Relaxed structures from a DFT study of CH3NHCCH adsorbed on Al/Co-terminated CoAl(110)

They can include metastable forms and reference structures, such as a clean host or a free molecule. Learned potentials proposed many of the starting structures, and made any amorphous part.

A slab (Al32C3Co32H5N), relaxed in rev-vdW-DF2 with the first 32 atoms held:
73
Lattice="9.8332 0 0 -3.2777 9.2708 0 0 0 25" pbc="T T F"
Al 0 0 6
Co 2.458 0 6
Al 4.917 0 6
Co 7.375 0 6
Co -0.819 2.318 6
Al 1.639 2.318 6
Co 4.097 2.318 6
Al 6.555 2.318 6
Al -1.639 4.635 6
Co 0.819 4.635 6
Al 3.278 4.635 6
Co 5.736 4.635 6
Co -2.458 6.953 6
Al 0 6.953 6
Co 2.458 6.953 6
Al 4.917 6.953 6
Co 0.819 1.159 8.007
Al 3.278 1.159 8.007
Co 5.736 1.159 8.007
Al 8.194 1.159 8.007
Al 0 3.477 8.007
Co 2.458 3.477 8.007
Al 4.917 3.477 8.007
Co 7.375 3.477 8.007
Co -0.819 5.794 8.007
Al 1.639 5.794 8.007
Co 4.097 5.794 8.007
Al 6.555 5.794 8.007
Al -1.639 8.112 8.007
Co 0.819 8.112 8.007
Al 3.278 8.112 8.007
Co 5.736 8.112 8.007
Al 0.001 0 9.988
Co 7.364 0.01 10.007
Al 1.623 2.33 10.017
Co 4.115 2.301 10.024
Co 9 2.322 9.993
Al -1.638 4.636 10.015
Co 0.815 4.647 9.997
Al 3.28 4.633 9.995
Co 5.743 4.624 9.998
Al 4.937 6.94 10.014
Co -2.443 6.951 9.996
Al 0.002 6.958 10.047
Co 2.447 6.957 10.006
Co -0.814 9.269 10.007
Al 1.636 9.264 10.011
Al 6.553 2.315 10.054
Co 0.769 1.12 11.921
Co 2.473 3.532 11.924
Co 4.091 5.737 11.927
Co 5.789 8.148 11.922
Co 7.397 3.506 11.961
Co -0.833 5.772 11.96
Al 3.399 8.02 12.024
Co 5.67 1.052 12.086
Al 3.152 1.236 12.062
Al 8.178 1.169 12.116
Al 0.027 3.458 12.132
Al 4.932 3.458 12.135
Al 1.631 5.817 12.142
Al 6.536 5.816 12.136
Al -1.606 8.107 12.14
Co 0.891 8.188 12.051
C 4.333 0.251 13.502
C 2.397 9.202 13.631
H 3.734 0.613 14.354
H 4.076 8.575 14.582
N 3.084 8.785 14.725
H 1.916 7.164 15.432
C 2.415 8.076 15.807
H 1.658 8.722 16.272
H 3.158 7.797 16.563

A slab (Al32C3Co32H5N), relaxed in rev-vdW-DF2 with the first 32 atoms held:
73
Lattice="9.8332 0 0 -3.2777 9.2708 0 0 0 25" pbc="T T F"
Al 0 0 6
Co 2.458 0 6
Al 4.917 0 6
Co 7.375 0 6
Co -0.819 2.318 6
Al 1.639 2.318 6
Co 4.097 2.318 6
Al 6.555 2.318 6
Al -1.639 4.635 6
Co 0.819 4.635 6
Al 3.278 4.635 6
Co 5.736 4.635 6
Co -2.458 6.953 6
Al 0 6.953 6
Co 2.458 6.953 6
Al 4.917 6.953 6
Co 0.819 1.159 8.007
Al 3.278 1.159 8.007
Co 5.736 1.159 8.007
Al 8.194 1.159 8.007
Al 0 3.477 8.007
Co 2.458 3.477 8.007
Al 4.917 3.477 8.007
Co 7.375 3.477 8.007
Co -0.819 5.794 8.007
Al 1.639 5.794 8.007
Co 4.097 5.794 8.007
Al 6.555 5.794 8.007
Al -1.639 8.112 8.007
Co 0.819 8.112 8.007
Al 3.278 8.112 8.007
Co 5.736 8.112 8.007
Co 2.433 0.018 10.011
Al 9.827 0 10.027
Co -0.819 2.318 10.005
Al 1.637 2.323 10.026
Co 4.097 2.319 9.998
Al 6.555 2.313 10.022
Al -1.635 4.638 10.022
Co 0.823 4.644 9.999
Al 3.287 4.641 10.01
Co 5.76 4.619 10.016
Al 4.914 6.942 10.01
Al 0.002 6.966 10.008
Co 2.458 6.953 10
Co 7.374 6.953 9.998
Al 1.627 9.265 10.008
Co 4.091 9.265 9.999
Co 5.692 1.127 11.925
Co 2.493 3.508 11.93
Co -0.804 5.846 11.925
Co 4.108 5.787 11.944
Co 0.81 8.118 11.944
Co 5.718 8.069 11.93
Co 0.801 1.173 12.001
Co 7.412 3.451 11.981
Al 8.143 1.093 12.083
Al 3.264 1.164 12.126
Al 0.045 3.547 12.083
Al 4.93 3.472 12.126
Al 6.564 5.783 12.126
Al -1.648 8.124 12.126
Al 1.655 5.816 12.153
Al 3.262 8.09 12.153
C 8.492 2.687 13.476
C -0.167 1.858 13.57
H 8.028 3.017 14.414
H 1.155 0.916 14.786
N 0.33 1.506 14.786
C -0.241 1.895 16.062
H 8.558 1.528 16.17
H -0.247 2.991 16.185
H 0.368 1.459 16.863

A slab (Al32C3Co32H5N), relaxed in rev-vdW-DF2 with the first 32 atoms held:
73
Lattice="9.8332 0 0 -3.2777 9.2708 0 0 0 25" pbc="T T F"
Al 0 0 6
Co 2.458 0 6
Al 4.917 0 6
Co 7.375 0 6
Co -0.819 2.318 6
Al 1.639 2.318 6
Co 4.097 2.318 6
Al 6.555 2.318 6
Al -1.639 4.635 6
Co 0.819 4.635 6
Al 3.278 4.635 6
Co 5.736 4.635 6
Co -2.458 6.953 6
Al 0 6.953 6
Co 2.458 6.953 6
Al 4.917 6.953 6
Co 0.819 1.159 8.007
Al 3.278 1.159 8.007
Co 5.736 1.159 8.007
Al 8.194 1.159 8.007
Al 0 3.477 8.007
Co 2.458 3.477 8.007
Al 4.917 3.477 8.007
Co 7.375 3.477 8.007
Co -0.819 5.794 8.007
Al 1.639 5.794 8.007
Co 4.097 5.794 8.007
Al 6.555 5.794 8.007
Al -1.639 8.112 8.007
Co 0.819 8.112 8.007
Al 3.278 8.112 8.007
Co 5.736 8.112 8.007
Co 7.376 0.017 10.034
Al 1.639 2.321 9.971
Co 4.105 2.313 10.015
Al 6.55 2.32 10.01
Co 8.997 2.311 10.035
Co 0.805 4.64 9.993
Al 3.259 4.649 10.016
Co 5.745 4.627 10.018
Co -2.447 6.939 9.992
Al 4.914 6.95 9.97
Al 0.001 6.954 10.008
Co 2.45 6.966 9.993
Al -3.256 9.256 10.021
Co -0.801 9.267 9.993
Al 4.927 0.009 10.055
Al 8.192 4.627 10.051
Co 0.917 1.208 11.904
Co 2.391 3.427 11.913
Co 4.12 5.87 11.912
Co 5.725 7.997 11.9
Co -0.791 5.83 11.958
Co 0.797 8.075 11.959
Al 3.331 1.146 12.133
Co 5.841 1.265 12.073
Co 7.309 3.364 12.065
Al -0.032 3.49 12.115
Al 4.767 3.577 12.061
Al 1.674 5.77 12.134
Al 6.586 5.753 12.132
Al -1.665 8.132 12.129
Al 3.257 8.137 12.115
Al 8.399 0.997 12.179
C 7.09 2.014 13.432
C 5.93 2.741 13.519
N 8.003 1.377 14.328
H 5.47 3.058 14.466
H 8.7 2.031 14.698
H 3.554 8.99 14.855
C 7.455 0.479 15.35
H 5.008 9.247 15.861
H 6.834 1.02 16.083

A slab (Al32C3Co32H5N), relaxed in rev-vdW-DF2 with the first 32 atoms held:
73
Lattice="9.8332 0 0 -3.2777 9.2708 0 0 0 25" pbc="T T F"
Al 0 0 6
Co 2.458 0 6
Al 4.917 0 6
Co 7.375 0 6
Co -0.819 2.318 6
Al 1.639 2.318 6
Co 4.097 2.318 6
Al 6.555 2.318 6
Al -1.639 4.635 6
Co 0.819 4.635 6
Al 3.278 4.635 6
Co 5.736 4.635 6
Co -2.458 6.953 6
Al 0 6.953 6
Co 2.458 6.953 6
Al 4.917 6.953 6
Co 0.819 1.159 8.007
Al 3.278 1.159 8.007
Co 5.736 1.159 8.007
Al 8.194 1.159 8.007
Al 0 3.477 8.007
Co 2.458 3.477 8.007
Al 4.917 3.477 8.007
Co 7.375 3.477 8.007
Co -0.819 5.794 8.007
Al 1.639 5.794 8.007
Co 4.097 5.794 8.007
Al 6.555 5.794 8.007
Al -1.639 8.112 8.007
Co 0.819 8.112 8.007
Al 3.278 8.112 8.007
Co 5.736 8.112 8.007
Co 2.452 0.012 9.998
Al 4.915 0.002 9.994
Al 9.832 -0.001 10.015
Co -0.806 2.314 9.993
Co 4.08 2.334 10.024
Al 6.572 2.306 10.017
Al -1.639 4.636 9.988
Co 0.831 4.625 10.007
Al 3.281 4.642 10.011
Co 5.731 4.638 10.006
Co 2.47 6.949 10.006
Al 4.915 6.948 10.047
Al -0.02 6.967 10.014
Co 7.36 6.956 9.996
Co 4.102 9.26 9.997
Al 1.641 2.321 10.055
Co 5.721 1.103 11.924
Co 7.426 3.516 11.921
Co -0.872 5.759 11.922
Co 0.826 8.17 11.927
Co 0.798 1.129 11.962
Al 1.518 5.887 12.024
Co 5.75 8.134 11.96
Al 3.262 1.179 12.135
Al 8.168 1.177 12.132
Al 5.044 3.399 12.061
Al 0.018 3.467 12.117
Co 2.525 3.585 12.088
Co 4.026 5.718 12.051
Al 6.524 5.8 12.14
Al -1.619 8.09 12.136
Al 3.286 8.089 12.141
C 3.866 4.381 13.499
C 2.529 4.72 13.627
H 4.461 4.019 14.354
H 0.861 5.37 14.586
N 1.851 5.144 14.726
H 3.054 6.751 15.408
C 2.537 5.855 15.797
H 3.281 5.2 16.271
H 1.801 6.16 16.55

A slab (Al32C3Co32H5N), relaxed in rev-vdW-DF2 with the first 32 atoms held:
73
Lattice="9.8332 0 0 -3.2777 9.2708 0 0 0 25" pbc="T T F"
Al 0 0 6
Co 2.458 0 6
Al 4.917 0 6
Co 7.375 0 6
Co -0.819 2.318 6
Al 1.639 2.318 6
Co 4.097 2.318 6
Al 6.555 2.318 6
Al -1.639 4.635 6
Co 0.819 4.635 6
Al 3.278 4.635 6
Co 5.736 4.635 6
Co -2.458 6.953 6
Al 0 6.953 6
Co 2.458 6.953 6
Al 4.917 6.953 6
Co 0.819 1.159 8.007
Al 3.278 1.159 8.007
Co 5.736 1.159 8.007
Al 8.194 1.159 8.007
Al 0 3.477 8.007
Co 2.458 3.477 8.007
Al 4.917 3.477 8.007
Co 7.375 3.477 8.007
Co -0.819 5.794 8.007
Al 1.639 5.794 8.007
Co 4.097 5.794 8.007
Al 6.555 5.794 8.007
Al -1.639 8.112 8.007
Co 0.819 8.112 8.007
Al 3.278 8.112 8.007
Co 5.736 8.112 8.007
Co 2.452 0.011 9.998
Al 4.915 0.002 9.995
Co -0.806 2.314 9.993
Co 4.079 2.334 10.024
Al 6.572 2.305 10.017
Al -1.639 4.636 9.988
Co 0.831 4.625 10.007
Al 3.281 4.642 10.011
Co 5.731 4.637 10.007
Co 2.47 6.949 10.007
Al 4.914 6.948 10.047
Al -0.02 6.966 10.015
Co 7.359 6.956 9.996
Co 4.101 9.259 9.997
Al 6.554 9.27 10.015
Al 1.641 2.32 10.054
Co 5.721 1.103 11.924
Co 7.425 3.515 11.921
Co -0.872 5.758 11.923
Co 0.826 8.169 11.927
Co 0.798 1.129 11.961
Al 1.517 5.886 12.026
Co 5.75 8.134 11.96
Al 3.262 1.177 12.135
Al 8.167 1.177 12.132
Al 5.043 3.4 12.062
Al 0.017 3.466 12.115
Co 2.524 3.583 12.086
Co 4.026 5.718 12.052
Al 6.523 5.8 12.14
Al -1.619 8.09 12.136
Al 3.285 8.089 12.142
C 3.862 4.385 13.502
C 2.519 4.7 13.633
H 4.462 4.022 14.354
H 0.84 5.321 14.588
N 1.832 5.113 14.728
H 3.011 6.722 15.447
C 2.502 5.812 15.816
H 3.25 5.158 16.283
H 1.757 6.094 16.569
